Relaxed structures: P63/mmc WS2(0001) on Fm-3m SnF3(111)

8 cells of WS2(0001) on 2 of SnF3(111), with [11-20] along [1-10]; the film is strained by −3.1% and −3.1% in the plane and +2.1% along its normal. The learned potential PET-MAD placed the film on the substrate, for up to three pairs of terminations. DFT then relaxed up to 6 Å on each side of the interface, with the rest of the substrate held and the rest of the film rigid, and the same atoms of each slab alone.

The interface (48 F, 64 S, 16 Sn and 32 W atoms), relaxed in r2SCAN+rVV10:
160
Lattice="-3.0698 5.317 0 -9.2093 -5.317 0 0 0 56" pbc="T T F"
F -5.465 0.434 6.812
Sn -9.877 1.341 6.905
F -11.104 -0.727 7.307
F -9.319 -3.761 7.508
F -8.129 0.202 7.661
F -6.341 -2.018 7.865
Sn -6.273 -0.081 8.46
F -1.618 -0.862 8.633
Sn -9.118 -5.261 8.781
F -10.35 1.04 8.982
F -6.357 1.784 9.176
F -4.554 -0.472 9.384
F -2.325 4.027 10.041
F -7.156 -0.656 10.104
F -9.739 -4.166 10.286
Sn -3.067 -1.725 10.626
Sn -9.261 -1.841 10.76
F -7.542 -2.735 12.095
F -4.737 -2.735 12.095
F -9.209 0.153 12.095
F -3.07 0.153 12.095
F -4.472 2.582 12.095
F -1.667 2.582 12.095
Sn -6.14 -3.545 13.24
Sn -3.07 1.772 13.24
F -7.542 -4.354 14.385
F -6.139 -1.925 14.385
F -7.807 0.963 14.385
F -4.472 0.963 14.385
F -1.667 0.963 14.385
F -3.07 3.392 14.385
Sn -6.139 0 15.746
Sn 0 0 15.746
F -9.209 -3.391 17.108
F -10.612 -0.963 17.108
F -7.807 -0.963 17.108
F -4.472 -0.963 17.108
F -1.667 -0.963 17.108
F -6.14 1.926 17.108
Sn -9.209 -1.772 18.253
Sn -3.07 -1.772 18.253
F -10.612 -2.582 19.398
F -7.807 -2.582 19.398
F -4.472 -2.582 19.398
F -9.209 -0.153 19.398
F -3.07 -0.153 19.398
F -4.737 2.735 19.398
Sn -6.128 -3.444 20.687
F -5.992 -0.947 20.761
Sn -3.042 1.694 20.802
F -11.103 0.403 21.22
F -1.507 0.318 21.71
F -6.785 1.658 21.673
F -8.296 -0.557 22.258
Sn -6.283 -0.038 22.465
F -2.829 3.471 22.516
F -4.408 0.456 22.621
Sn -9.082 -5.217 22.841
F -9.051 -3.191 22.996
F -6.337 -1.852 23.304
F -10.422 -0.022 23.878
Sn -8.629 -1.381 24.227
F -7 0.463 24.241
F -0.893 -0.022 24.449
S -8.604 -4.511 27.148
S -10.155 -1.857 27.168
S -7.054 -1.855 27.162
S -3.995 -1.855 27.15
S -8.602 0.805 27.151
S -5.527 0.805 27.152
S -2.467 0.804 27.152
S -3.999 3.461 27.151
W -8.602 -2.74 28.75
W -7.065 -0.08 28.749
W -0.929 -0.082 28.747
W -5.527 -2.743 28.755
W -10.14 -0.078 28.752
W -3.998 -0.084 28.752
W -5.532 2.576 28.751
W -2.472 2.572 28.759
S -8.604 -4.511 30.348
S -10.139 -1.854 30.35
S -7.066 -1.854 30.349
S -3.996 -1.856 30.353
S -8.601 0.801 30.351
S -5.533 0.803 30.351
S -2.463 0.8 30.353
S -4.002 3.465 30.352
S -8.601 -2.744 33.491
S -5.532 -2.744 33.491
S -10.136 -0.086 33.491
S -7.067 -0.086 33.491
S -3.997 -0.086 33.491
S -0.927 -0.086 33.491
S -5.532 2.573 33.491
S -2.462 2.573 33.491
W -8.601 -4.516 35.087
W -10.136 -1.858 35.087
W -7.066 -1.858 35.087
W -3.997 -1.858 35.087
W -8.601 0.801 35.087
W -5.531 0.801 35.087
W -2.462 0.801 35.087
W -3.997 3.459 35.087
S -8.602 -2.743 36.683
S -5.532 -2.743 36.683
S -10.137 -0.085 36.683
S -7.067 -0.085 36.683
S -3.997 -0.085 36.683
S -0.927 -0.085 36.683
S -5.532 2.574 36.683
S -2.462 2.574 36.683
S -8.597 -4.516 39.829
S -10.131 -1.857 39.829
S -7.062 -1.857 39.829
S -3.992 -1.857 39.829
S -8.597 0.802 39.829
S -5.527 0.802 39.829
S -2.457 0.801 39.829
S -3.992 3.46 39.829
W -8.596 -2.742 41.422
W -5.527 -2.742 41.422
W -10.131 -0.084 41.422
W -7.061 -0.084 41.422
W -3.992 -0.084 41.422
W -0.922 -0.084 41.422
W -5.527 2.575 41.422
W -2.457 2.575 41.422
S -8.597 -4.516 43.015
S -10.132 -1.858 43.015
S -7.062 -1.858 43.015
S -3.992 -1.858 43.015
S -8.597 0.801 43.015
S -5.527 0.801 43.015
S -2.457 0.801 43.015
S -3.992 3.459 43.015
S -8.604 -2.745 46.081
S -5.534 -2.745 46.081
S -10.139 -0.086 46.081
S -7.069 -0.086 46.081
S -4 -0.086 46.081
S -0.93 -0.086 46.081
S -5.534 2.572 46.081
S -2.465 2.572 46.081
W -8.603 -4.518 47.678
W -10.138 -1.859 47.678
W -7.068 -1.859 47.678
W -3.998 -1.859 47.678
W -8.603 0.799 47.678
W -5.533 0.799 47.678
W -2.463 0.799 47.678
W -3.998 3.458 47.678
S -8.604 -2.746 49.274
S -5.535 -2.746 49.274
S -10.139 -0.087 49.274
S -7.069 -0.087 49.274
S -4 -0.087 49.274
S -0.93 -0.087 49.274
S -5.535 2.571 49.274
S -2.465 2.571 49.274

The strained slab of P63/mmc WS2(0001) alone (64 S and 32 W atoms), relaxed in r2SCAN+rVV10:
96
Lattice="-3.0698 5.317 0 -9.2093 -5.317 0 0 0 35.84" pbc="T T F"
S -8.594 -4.448 6.9
S -10.128 -1.789 6.9
S -7.059 -1.789 6.9
S -3.989 -1.789 6.9
S -8.594 0.87 6.899
S -5.524 0.869 6.9
S -2.454 0.869 6.901
S -3.99 3.528 6.9
W -8.595 -2.676 8.496
W -5.525 -2.676 8.496
W -10.13 -0.018 8.496
W -7.06 -0.018 8.496
W -3.99 -0.018 8.497
W -0.921 -0.018 8.496
W -5.525 2.641 8.496
W -2.456 2.641 8.496
S -8.595 -4.447 10.092
S -10.13 -1.789 10.091
S -7.06 -1.789 10.092
S -3.99 -1.789 10.092
S -8.595 0.869 10.093
S -5.526 0.87 10.092
S -2.455 0.87 10.092
S -3.99 3.528 10.092
S -8.604 -2.685 13.158
S -5.535 -2.685 13.158
S -10.139 -0.026 13.158
S -7.07 -0.026 13.158
S -4 -0.026 13.158
S -0.93 -0.026 13.158
S -5.535 2.632 13.158
S -2.465 2.632 13.158
W -8.604 -4.457 14.753
W -10.139 -1.799 14.753
W -7.069 -1.799 14.753
W -4 -1.799 14.753
W -8.604 0.86 14.753
W -5.534 0.86 14.753
W -2.465 0.86 14.753
W -4 3.518 14.753
S -8.605 -2.684 16.349
S -5.535 -2.684 16.349
S -10.14 -0.025 16.349
S -7.07 -0.025 16.349
S -4 -0.025 16.349
S -0.93 -0.025 16.349
S -5.535 2.633 16.349
S -2.465 2.633 16.349
S -8.6 -4.456 19.495
S -10.134 -1.798 19.495
S -7.065 -1.798 19.495
S -3.995 -1.798 19.495
S -8.6 0.861 19.495
S -5.53 0.861 19.495
S -2.46 0.861 19.495
S -3.995 3.519 19.495
W -8.599 -2.683 21.089
W -5.53 -2.683 21.089
W -10.134 -0.024 21.089
W -7.064 -0.024 21.089
W -3.995 -0.024 21.089
W -0.925 -0.024 21.089
W -5.53 2.634 21.089
W -2.46 2.634 21.089
S -8.6 -4.457 22.682
S -10.135 -1.798 22.682
S -7.065 -1.798 22.682
S -3.995 -1.798 22.682
S -8.6 0.86 22.682
S -5.53 0.86 22.682
S -2.46 0.86 22.682
S -3.995 3.519 22.682
S -8.607 -2.686 25.748
S -5.537 -2.686 25.748
S -10.142 -0.027 25.748
S -7.072 -0.027 25.748
S -4.003 -0.027 25.748
S -0.933 -0.027 25.748
S -5.537 2.631 25.748
S -2.468 2.631 25.748
W -8.606 -4.458 27.344
W -10.141 -1.8 27.344
W -7.071 -1.8 27.344
W -4.001 -1.8 27.344
W -8.606 0.859 27.344
W -5.536 0.859 27.344
W -2.466 0.859 27.344
W -4.001 3.517 27.344
S -8.607 -2.687 28.941
S -5.537 -2.687 28.941
S -10.142 -0.028 28.941
S -7.072 -0.028 28.941
S -4.003 -0.028 28.941
S -0.933 -0.028 28.941
S -5.537 2.63 28.941
S -2.468 2.63 28.941
